Relaxed structures: Pnma CoB(210) on Pnma SrSnO3(101)

2 cells of CoB(210) on 1 of SrSnO3(101), with [001] along [010]; the film is strained by +4.1% and +1.8% in the plane and −1.7% along its normal. The learned potential PET-MAD placed the film on the substrate, for up to three pairs of terminations. DFT then relaxed up to 6 Å on each side of the interface, with the rest of the substrate held and the rest of the film rigid, and the same atoms of each slab alone.

The interface (48 B, 48 Co, 60 O, 20 Sn and 20 Sr atoms), relaxed in r2SCAN+rVV10:
196
Lattice="8.081 0 0 0 8.0872 0 0 0 44.8" pbc="T T F"
O 0.258 4.17 7.146
O 3.778 4.174 7.148
O 4.309 7.912 7.134
O 7.806 7.91 7.134
Sr 6.062 1.773 7.234
Sr 6.06 6.12 7.266
Sr 2.023 2.265 7.355
Sr 2.019 6.069 7.39
O 2.019 0.289 8.854
O 4.381 2.014 8.98
O 7.738 2.013 8.979
O 6.059 4.418 9.009
Sn 4.045 4.041 9.162
Sn 8.075 4.04 9.161
Sn 0.012 8.077 9.151
Sn 4.026 8.078 9.151
O 2.019 3.67 9.418
O 0.346 6.059 9.406
O 3.693 6.06 9.405
O 6.06 7.787 9.455
Sr 6.059 1.936 11.082
Sr 6.061 5.927 11.141
O 0.281 0.242 11.182
O 3.758 0.243 11.182
O 4.326 3.792 11.192
O 7.793 3.792 11.192
Sr 2.019 2.088 11.338
Sr 2.019 6.191 11.299
O 2.02 4.261 12.891
O 4.323 6.065 12.946
O 7.799 6.065 12.946
O 6.061 0.317 12.991
Sn 0 4.042 13.21
Sn 4.04 4.042 13.21
Sn 0 8.086 13.21
Sn 4.04 8.086 13.21
O 2.02 7.767 13.429
O 0.282 2.019 13.474
O 3.758 2.019 13.474
O 6.061 3.823 13.529
Sr 6.061 1.895 15.148
Sr 6.061 5.98 15.106
O 0.282 4.306 15.23
O 3.758 4.306 15.23
O 4.323 7.822 15.233
O 7.799 7.822 15.233
Sr 2.02 2.146 15.315
Sr 2.02 6.148 15.357
O 2.02 0.218 16.934
O 4.323 2.022 16.989
O 7.799 2.022 16.989
O 6.061 4.361 17.034
Sn 0 4.043 17.253
Sn 4.04 4.043 17.253
Sn 0 8.086 17.253
Sn 4.04 8.086 17.253
O 2.02 3.724 17.472
O 0.282 6.063 17.517
O 3.758 6.063 17.517
O 6.061 7.867 17.572
Sr 6.061 1.937 19.15
Sr 6.061 5.939 19.191
O 0.282 0.263 19.274
O 3.758 0.263 19.274
O 4.323 3.779 19.276
O 7.799 3.779 19.276
Sr 2.02 2.105 19.4
Sr 2.02 6.19 19.359
O 2.028 4.241 21.029
O 4.304 6.079 20.978
O 7.841 6.075 20.962
O 6.075 0.301 21.113
Sn -0.001 4.058 21.283
Sn 4.057 4.059 21.282
Sn 0.016 8.073 21.307
Sn 4.057 8.077 21.313
O 0.263 2.019 21.539
O 3.809 2.02 21.536
O 6.068 3.831 21.511
O 2.04 7.8 21.533
Sr 6.082 1.967 23.156
Sr 6.078 5.926 23.164
Sr 2.047 2.147 23.307
O 0.135 4.442 23.288
O 3.899 4.44 23.285
O 7.88 7.682 23.348
Sr 2.038 6.078 23.425
O 4.333 7.714 23.373
O 4.147 2.014 24.685
O 8.039 1.996 24.674
O 6.048 4.145 24.884
O 2.066 0.001 25.076
O 2.009 4.045 25.076
Sn 0.068 0.123 25.305
Sn 4.111 0.142 25.346
Sn 4.06 3.924 25.299
Sn 8.051 3.909 25.301
O 6.141 8.044 25.668
O 0.041 6.123 25.87
O 3.977 6.121 25.866
B 7.816 5.933 27.213
B 3.73 5.975 27.226
Co 6.731 0.061 27.599
B 2.802 2.109 27.584
B 6.845 2.108 27.592
Co 2.799 0.075 27.66
Co 3.746 3.924 27.82
Co 7.787 3.902 27.81
Co 1.777 5.586 28.038
Co 5.834 5.56 28.041
Co 0.75 1.636 28.059
Co 4.786 1.662 28.096
B 1.746 3.475 28.072
B 5.783 3.479 28.061
B 0.746 7.637 28.065
B 4.78 7.619 28.095
Co 7.817 6.36 29.349
B 3.755 0.368 29.373
B 7.802 0.378 29.36
B 2.708 4.398 29.431
B 6.76 4.396 29.43
Co 3.78 6.322 29.378
Co 2.781 2.279 29.607
Co 6.835 2.276 29.602
Co 1.71 7.957 29.909
Co 5.762 7.972 29.899
Co 4.818 3.938 29.987
Co 0.769 3.95 29.983
B 1.758 5.851 30.031
B 5.805 5.851 30.028
B 0.733 1.787 30.093
B 4.77 1.789 30.104
B 3.777 2.753 31.322
B 7.823 2.754 31.321
B 2.759 6.8 31.262
B 6.797 6.805 31.257
Co 3.737 0.575 31.446
Co 7.779 0.58 31.445
Co 2.766 4.678 31.444
Co 6.807 4.681 31.444
Co 1.719 2.279 31.834
Co 5.76 2.279 31.834
Co 0.749 6.323 31.836
Co 4.79 6.323 31.836
B 1.746 0.132 31.988
B 5.786 0.132 31.988
B 0.725 4.175 31.988
B 4.765 4.175 31.988
B 2.741 1.106 33.202
B 6.782 1.106 33.202
B 3.769 5.149 33.203
B 7.809 5.149 33.203
Co 3.738 3.001 33.355
Co 7.779 3.001 33.355
Co 2.772 7.045 33.356
Co 6.813 7.045 33.356
Co 0.741 0.601 33.769
Co 4.781 0.601 33.769
Co 1.728 4.644 33.768
Co 5.769 4.644 33.768
B 1.758 2.497 33.898
B 5.798 2.497 33.898
B 0.712 6.541 33.898
B 4.752 6.541 33.898
B 2.74 3.427 35.141
B 6.781 3.427 35.141
B 3.767 7.471 35.141
B 7.808 7.471 35.141
Co 2.784 1.303 35.246
Co 6.824 1.303 35.246
Co 3.724 5.346 35.245
Co 7.764 5.346 35.245
Co 0.74 2.916 35.648
Co 4.781 2.916 35.648
Co 1.728 6.961 35.647
Co 5.768 6.961 35.647
B 0.69 0.795 35.824
B 4.73 0.795 35.824
B 1.778 4.84 35.822
B 5.819 4.84 35.822
B 3.757 1.688 37.213
B 7.798 1.688 37.213
Co 2.768 3.567 37.152
Co 6.809 3.567 37.152
B 2.752 5.731 37.216
B 6.792 5.731 37.216
Co 3.742 7.61 37.152
Co 7.783 7.61 37.152
Co 1.686 1.157 37.45
Co 5.726 1.157 37.45
Co 0.782 5.202 37.449
Co 4.823 5.202 37.449
B 0.771 3.121 37.661
B 4.811 3.121 37.661
B 1.694 7.162 37.661
B 5.735 7.162 37.661

The strained slab of Pnma CoB(210) alone (48 B and 48 Co atoms), relaxed in r2SCAN+rVV10:
96
Lattice="8.081 0 0 0 8.0872 0 0 0 24" pbc="T T F"
B 2.85 2.013 6.96
B 6.891 2.013 6.96
B 3.779 6.057 6.96
B 7.819 6.057 6.96
Co 3.761 3.952 7.139
Co 7.801 3.952 7.139
Co 2.868 7.995 7.139
Co 6.909 7.995 7.139
Co 0.802 1.573 7.439
Co 4.842 1.573 7.439
B 1.797 3.441 7.42
B 5.837 3.441 7.42
Co 1.787 5.616 7.439
Co 5.827 5.616 7.439
B 0.792 7.484 7.421
B 4.832 7.484 7.421
B 3.843 0.309 8.783
B 7.883 0.309 8.783
B 2.787 4.353 8.783
B 6.827 4.353 8.783
Co 2.843 2.223 8.952
Co 6.884 2.223 8.952
Co 3.786 6.266 8.953
Co 7.826 6.266 8.953
Co 0.837 3.869 9.326
Co 4.877 3.869 9.326
Co 1.752 7.913 9.326
Co 5.793 7.913 9.326
B 0.794 1.73 9.472
B 4.834 1.73 9.472
B 1.794 5.773 9.473
B 5.835 5.773 9.473
B 3.841 2.693 10.702
B 7.882 2.693 10.702
B 2.788 6.736 10.703
B 6.828 6.736 10.703
Co 3.798 0.529 10.844
Co 7.838 0.529 10.844
Co 2.832 4.573 10.844
Co 6.872 4.573 10.844
Co 1.779 2.209 11.238
Co 5.82 2.209 11.238
Co 0.809 6.253 11.24
Co 4.849 6.253 11.24
B 1.806 0.062 11.392
B 5.846 0.062 11.392
B 0.784 4.105 11.393
B 4.825 4.105 11.393
B 2.801 1.036 12.607
B 6.842 1.036 12.607
B 3.829 5.079 12.607
B 7.869 5.079 12.607
Co 3.798 2.931 12.76
Co 7.839 2.931 12.76
Co 2.832 6.975 12.761
Co 6.872 6.975 12.761
Co 0.801 0.531 13.173
Co 4.841 0.531 13.173
Co 1.788 4.574 13.172
Co 5.828 4.574 13.172
B 1.817 2.427 13.302
B 5.858 2.427 13.302
B 0.771 6.471 13.302
B 4.812 6.471 13.302
B 2.8 3.357 14.545
B 6.841 3.357 14.545
B 3.827 7.401 14.545
B 7.867 7.401 14.545
Co 3.784 5.276 14.649
Co 7.824 5.276 14.649
Co 2.844 1.233 14.651
Co 6.884 1.233 14.651
Co 0.8 2.846 15.052
Co 4.84 2.846 15.052
Co 1.788 6.891 15.051
Co 5.828 6.891 15.051
B 0.749 0.725 15.228
B 4.79 0.725 15.228
B 1.838 4.77 15.227
B 5.879 4.77 15.227
B 3.817 1.618 16.617
B 7.858 1.618 16.617
Co 2.828 3.497 16.556
Co 6.868 3.497 16.556
B 2.812 5.661 16.62
B 6.852 5.661 16.62
Co 3.802 7.54 16.556
Co 7.843 7.54 16.556
Co 1.746 1.087 16.854
Co 5.786 1.087 16.854
Co 0.842 5.132 16.853
Co 4.883 5.132 16.853
B 0.83 3.051 17.066
B 4.871 3.051 17.066
B 1.754 7.092 17.065
B 5.795 7.092 17.065

The interface (48 B, 48 Co, 60 O, 20 Sn and 20 Sr atoms), relaxed in r2SCAN+rVV10:
196
Lattice="8.081 0 0 0 8.0872 0 0 0 44.8" pbc="T T F"
O 2.021 4.261 7.038
O 6.061 0.307 7.093
O 4.309 6.067 7.103
O 7.816 6.067 7.103
Sn 0.033 4.073 7.314
Sn 4.007 4.073 7.314
Sn 4.062 8.065 7.319
Sn 8.059 8.065 7.318
O 0.168 2.026 7.505
O 3.878 2.026 7.507
O 6.061 3.88 7.515
O 2.02 7.936 7.499
Sr 6.06 5.993 9.133
Sr 6.062 1.93 9.16
Sr 2.019 2.12 9.301
O 0.27 4.277 9.31
O 3.769 4.28 9.311
Sr 2.02 6.144 9.347
O 4.308 7.83 9.313
O 7.811 7.834 9.312
O 2.02 0.226 10.984
O 4.337 2.021 11.055
O 7.784 2.02 11.054
O 6.061 4.379 11.096
Sn 0.002 0.001 11.324
Sn 4.039 0.001 11.323
Sn 0 4.037 11.325
Sn 4.04 4.037 11.325
O 2.02 3.704 11.532
O 0.282 6.062 11.581
O 3.758 6.062 11.581
O 6.061 7.866 11.636
Sr 6.061 1.936 13.214
O 0.282 0.262 13.338
O 3.758 0.262 13.338
O 4.323 3.778 13.34
O 7.799 3.778 13.34
Sr 6.061 5.938 13.255
Sr 2.02 6.189 13.423
Sr 2.02 2.104 13.464
O 2.02 4.261 15.042
O 6.061 0.317 15.141
O 4.323 6.065 15.097
O 7.799 6.065 15.097
Sn 0 4.042 15.36
Sn 4.04 4.042 15.36
Sn 0 8.086 15.36
Sn 4.04 8.086 15.36
O 0.282 2.019 15.624
O 3.758 2.019 15.624
O 2.02 7.767 15.58
O 6.061 3.823 15.68
Sr 6.061 1.895 17.298
Sr 6.061 5.98 17.257
O 0.282 4.306 17.381
O 3.758 4.306 17.381
O 4.323 7.822 17.384
O 7.799 7.822 17.384
Sr 2.02 2.146 17.466
Sr 2.02 6.148 17.507
O 2.02 0.218 19.085
O 4.323 2.022 19.14
O 7.799 2.022 19.14
O 6.061 4.361 19.185
Sn 0 4.043 19.404
Sn 4.04 4.043 19.404
Sn 0 8.086 19.404
Sn 4.04 8.086 19.404
O 2.02 3.724 19.623
O 0.282 6.063 19.668
O 3.758 6.063 19.668
O 6.061 7.867 19.723
Sr 6.074 1.917 21.302
Sr 6.023 5.942 21.337
O 0.286 0.284 21.411
O 4.35 3.792 21.431
O 7.762 3.803 21.419
O 3.809 0.229 21.454
Sr 2.044 2.082 21.509
Sr 2.019 6.197 21.481
O 2.05 4.22 23.08
O 7.829 6.123 23.125
O 6.067 0.269 23.331
Sn 0.017 0.014 23.427
Sn 8.062 4.068 23.4
O 4.271 6.056 23.359
Sn 4.035 4.014 23.453
Sn 4.054 8.084 23.503
O 0.166 2.015 23.625
O 2.039 7.842 23.653
O 3.781 2.003 23.757
O 6.014 3.865 23.789
O 0.262 4.361 25.323
Sr 6.009 1.916 25.369
Sr 1.82 2.181 25.425
Sr 6.237 5.938 25.364
Sr 2.038 6.052 25.396
O 3.625 4.125 25.629
O 0.009 7.911 25.607
O 4.434 7.877 25.641
B 3.742 3.899 27.051
B 4.236 7.949 27.09
B 0.101 7.959 27.08
B 7.471 3.844 27.644
Co 3.471 1.816 27.839
Co 7.486 1.77 27.887
Co 0.309 5.81 27.886
Co 4.36 5.806 27.869
B 1.353 1.213 28.1
B 5.387 1.2 28.132
Co 5.464 3.418 28.094
Co 2.402 7.492 28.091
Co 6.418 7.46 28.129
Co 1.341 3.418 28.185
B 2.387 5.288 28.161
B 6.437 5.277 28.167
B 0.409 2.097 29.51
B 4.452 2.122 29.473
Co 3.431 4.017 29.548
B 3.37 6.18 29.478
B 7.406 6.182 29.496
Co 0.342 8.065 29.564
Co 4.385 8.071 29.579
Co 7.46 4.022 29.655
Co 2.342 1.622 30.002
Co 6.378 1.622 30.021
Co 1.44 5.688 30.018
Co 5.465 5.691 30.023
B 2.395 7.595 30.145
B 1.39 3.531 30.176
B 5.414 3.546 30.159
B 6.426 7.591 30.159
B 3.403 0.461 31.359
B 7.445 0.454 31.364
B 0.388 4.505 31.386
B 4.407 4.504 31.356
Co 0.348 2.339 31.537
Co 4.383 2.349 31.527
Co 3.423 6.396 31.529
Co 7.467 6.391 31.531
Co 2.37 4.026 31.914
Co 6.411 4.026 31.914
Co 1.4 8.069 31.915
Co 5.441 8.069 31.915
B 2.397 1.878 32.068
B 6.437 1.878 32.068
B 1.375 5.922 32.068
B 5.416 5.922 32.068
B 3.392 2.853 33.282
B 7.433 2.853 33.282
B 0.38 6.896 33.282
B 4.42 6.896 33.282
Co 3.423 0.704 33.436
Co 7.464 0.704 33.436
Co 0.349 4.748 33.435
Co 4.389 4.748 33.435
Co 1.392 2.348 33.849
Co 5.432 2.348 33.849
Co 2.379 6.391 33.847
Co 6.42 6.391 33.847
B 1.363 0.2 33.978
B 5.403 0.2 33.978
B 2.409 4.244 33.977
B 6.449 4.244 33.977
B 0.378 1.131 35.221
B 4.418 1.131 35.221
B 3.392 5.174 35.221
B 7.432 5.174 35.221
Co 3.435 3.049 35.326
Co 7.475 3.049 35.326
Co 0.334 7.092 35.325
Co 4.375 7.092 35.325
Co 2.379 0.62 35.727
Co 6.419 0.62 35.727
Co 1.391 4.662 35.728
Co 5.431 4.662 35.728
B 1.341 2.542 35.903
B 5.381 2.542 35.903
B 2.429 6.587 35.902
B 6.47 6.587 35.902
Co 0.353 1.27 37.232
Co 4.393 1.27 37.232
Co 3.419 5.313 37.232
Co 7.46 5.313 37.232
B 0.368 3.434 37.292
B 4.408 3.434 37.292
B 3.403 7.478 37.296
B 7.443 7.478 37.296
Co 2.337 2.904 37.529
Co 6.377 2.904 37.529
Co 1.433 6.948 37.528
Co 5.474 6.948 37.528
B 2.345 0.821 37.741
B 6.386 0.821 37.741
B 1.422 4.868 37.741
B 5.462 4.868 37.741
